Relaxed crystal structures

Li8TaNb7O24 (R3), relaxed in r2SCAN:
{"group": "R3", "cell": {"a": 10.274, "c": 13.874}, "sites": [["Li", "3a", 0, 0, 0], ["Li", "3a", 0, 0, 0.4978], ["Li", "9b", 0.0001, 0.4999, 0.4984], ["Li", "9b", 0.1666, 0.8326, 0.3323], ["Ta", "3a", 0, 0, 0.7836], ["Nb", "3a", 0, 0, 0.2802], ["Nb", "9b", 0.0021, 0.5017, 0.281], ["Nb", "9b", 0.1666, 0.8334, 0.1135], ["O", "9b", 0.0222, 0.1717, 0.2171], ["O", "9b", 0.022, 0.3508, 0.7168], ["O", "9b", 0.0225, 0.6721, 0.2174], ["O", "9b", 0.0237, 0.8515, 0.7173], ["O", "9b", 0.1494, 0.4777, 0.217], ["O", "9b", 0.1497, 0.6719, 0.7173], ["O", "9b", 0.1616, 0.0185, 0.8834], ["O", "9b", 0.1615, 0.1445, 0.3839]]}

Ca2AlTaO6 (P21/c), relaxed in r2SCAN:
{"group": "P2_1/c", "cell": {"a": 5.361, "b": 5.423, "c": 9.299, "beta": 125.07}, "sites": [["Ca", "4e", 0.2415, 0.0359, 0.749], ["Al", "2a", 0, 0, 0], ["Ta", "2d", 0.5, 0, 0.5], ["O", "4e", 0.1705, 0.2173, 0.4627], ["O", "4e", 0.2449, 0.709, 0.4621], ["O", "4e", 0.3172, 0.0163, 0.2452]]}

K5Na3Ta3Nb5O24 (P1), relaxed in r2SCAN:
{"group": "P1", "cell": {"a": 7.954, "b": 7.996, "c": 7.983, "alpha": 90.19, "beta": 90.12, "gamma": 89.87}, "sites": [["K", "1a", 0, 0, 0], ["K", "1a", 0.0004, -0.0002, 0.5001], ["K", "1a", -0.0003, 0.4997, 0.0003], ["K", "1a", 0.0004, 0.5008, 0.4993], ["K", "1a", 0.5009, -0.0002, 0.0001], ["Na", "1a", 0.4946, 0.4865, 0.017], ["Na", "1a", 0.4926, 0.4856, 0.5125], ["Na", "1a", 0.4925, 0.9818, 0.5117], ["Ta", "1a", 0.2496, 0.2482, 0.2548], ["Ta", "1a", 0.2528, 0.7474, 0.2548], ["Ta", "1a", 0.7486, 0.7451, 0.254], ["Nb", "1a", 0.2466, 0.2432, 0.7537], ["Nb", "1a", 0.2465, 0.7415, 0.7546], ["Nb", "1a", 0.7454, 0.2458, 0.2579], ["Nb", "1a", 0.7428, 0.244, 0.7561], ["Nb", "1a", 0.7422, 0.7423, 0.7531], ["O", "1a", 0.007, 0.2584, 0.7427], ["O", "1a", 0.0052, 0.7555, 0.2444], ["O", "1a", 0.007, 0.756, 0.7435], ["O", "1a", 0.0061, 0.2569, 0.2448], ["O", "1a", 0.2591, 0.2589, -0.0063], ["O", "1a", 0.2581, 0.7544, -0.006], ["O", "1a", 0.2576, 1.0065, 0.2464], ["O", "1a", 0.2594, 1.008, 0.7416], ["O", "1a", 0.2619, 0.2591, 0.4937], ["O", "1a", 0.2597, 0.5062, 0.2438], ["O", "1a", 0.2623, 0.5073, 0.7422], ["O", "1a", 0.2601, 0.7567, 0.4938], ["O", "1a", 0.5048, 0.2611, 0.2404], ["O", "1a", 0.5054, 0.2609, 0.7409], ["O", "1a", 0.5045, 0.757, 0.2433], ["O", "1a", 0.5053, 0.7612, 0.7386], ["O", "1a", 0.7511, 0.2597, 0.493], ["O", "1a", 0.7524, 0.2589, -0.0076], ["O", "1a", 0.7511, 0.5079, 0.7413], ["O", "1a", 0.7511, 0.5072, 0.2425], ["O", "1a", 0.7528, 0.7562, -0.007], ["O", "1a", 0.7522, 0.7581, 0.4932], ["O", "1a", 0.7524, 1.0075, 0.2448], ["O", "1a", 0.7528, 1.0087, 0.7417]]}

Mg4Ta2O9 (P3c1), relaxed in r2SCAN:
{"group": "P3c1", "cell": {"a": 5.169, "c": 13.966}, "sites": [["Mg", "2a", 0, 0, 0.988], ["Mg", "2a", 0, 0, 0.2783], ["Mg", "2b", "1/3", "2/3", 0.9416], ["Mg", "2c", "2/3", "1/3", 0.6052], ["Ta", "2b", "1/3", "2/3", 0.1419], ["Ta", "2c", "2/3", "1/3", 0.321], ["O", "6d", 0.0414, 0.3672, 0.0538], ["O", "6d", 0.7009, 0.6777, 0.381], ["O", "6d", 0.3751, 0.0188, 0.7184]]}

Li8TaNb7O24 (R3), relaxed in r2SCAN:
{"group": "R3", "cell": {"a": 10.419, "c": 14.222}, "sites": [["Li", "3a", 0, 0, 0.362], ["Li", "3a", 0, 0, 0.6468], ["Li", "9b", 0.4997, 0.0022, 0.3606], ["Li", "9b", 0.4993, -0.002, 0.6471], ["Ta", "3a", 0, 0, 0.1496], ["Nb", "3a", 0, 0, 0.8595], ["Nb", "9b", 0.501, 0.0003, 0.1471], ["Nb", "9b", 0.499, 0.0002, 0.8591], ["O", "9b", 0.8418, 0.9855, 0.2476], ["O", "9b", 0.3417, 0.9857, 0.2479], ["O", "9b", 0.8414, 0.4857, 0.2476], ["O", "9b", 0.3409, 0.4851, 0.2473], ["O", "9b", 0.1585, 0.0145, 0.759], ["O", "9b", 0.6586, 0.0142, 0.7585], ["O", "9b", 0.1587, 0.5149, 0.7588], ["O", "9b", 0.6589, 0.5146, 0.759]]}
